Relaxed point defects in BiSc3S6 (C2/c)

Each is one defect in a periodic cell, named by the atoms that it adds and removes. Nearby atoms may have rearranged, and its site needn't be the most stable one. Unless it was free, the lattice is the bulk crystal's, which may come from another functional.

Bi in place of one Sc atom (Bi7S36Sc17, charge +2), loosely relaxed in r2SCAN+rVV10:
60
Lattice="-0.2806 0 -10.6897 -0.1403 11.1331 -5.3449 11.4401 0 -5.0485" pbc="T T T"
Sc 8.222 6.465 -17.155
S 9.993 8.325 -17.219
S 6.419 8.294 -17.075
Sc 8.18 10.158 -17.127
S 10.156 4.67 -17.023
S 0.419 10.13 -14.768
Bi 2.56 8.372 -14.642
S 8.13 10.181 -14.562
S 4.47 6.452 -14.5
S 8.308 6.472 -14.55
Sc 6.372 8.301 -14.509
S 4.642 10.177 -14.484
Bi 10.222 0.966 -14.439
S 8.402 2.903 -14.35
Sc 10.228 4.734 -14.433
Bi 10.236 8.412 -14.438
Sc 0.662 2.877 -12.065
S 2.371 0.954 -12.044
S 2.571 4.672 -12.04
Bi 4.506 2.712 -11.896
Sc 4.505 6.467 -11.914
S 2.716 8.305 -11.865
S 6.306 8.313 -11.932
Sc 4.504 10.182 -11.913
S 6.643 0.964 -11.75
S 10.077 0.962 -11.768
Sc 8.351 2.892 -11.753
S 10.311 4.672 -11.833
S 6.437 4.669 -11.749
S 10.453 8.312 -11.664
S 0.616 2.878 -9.459
S 0.73 6.457 -9.282
S 4.582 6.496 -9.298
Sc 2.638 8.284 -9.298
S 4.385 10.156 -9.336
Sc 6.508 0.938 -9.17
S 8.311 2.814 -9.214
Sc 6.493 4.647 -9.161
Bi 6.489 8.377 -9.178
S 0.915 10.182 -9.236
S 4.716 2.803 -9.119
S 8.42 6.451 -9.061
Sc 10.377 8.226 -9.09
S 8.571 10.161 -9.067
Sc 0.804 6.465 -6.671
S 2.611 8.29 -6.734
Sc 0.836 10.141 -6.678
S 6.397 0.93 -6.6
Bi 0.813 2.761 -6.612
Sc 4.656 2.802 -6.554
S 6.555 4.67 -6.57
S 2.91 0.933 -6.505
Bi 8.468 2.768 -6.496
S 2.737 4.652 -6.534
S 10.646 0.946 -6.411
S 0.86 6.458 -4.086
S 4.585 2.807 -3.983
Sc 2.809 0.946 -3.934
S 1.002 2.813 -3.898
Sc 2.814 4.66 -3.94
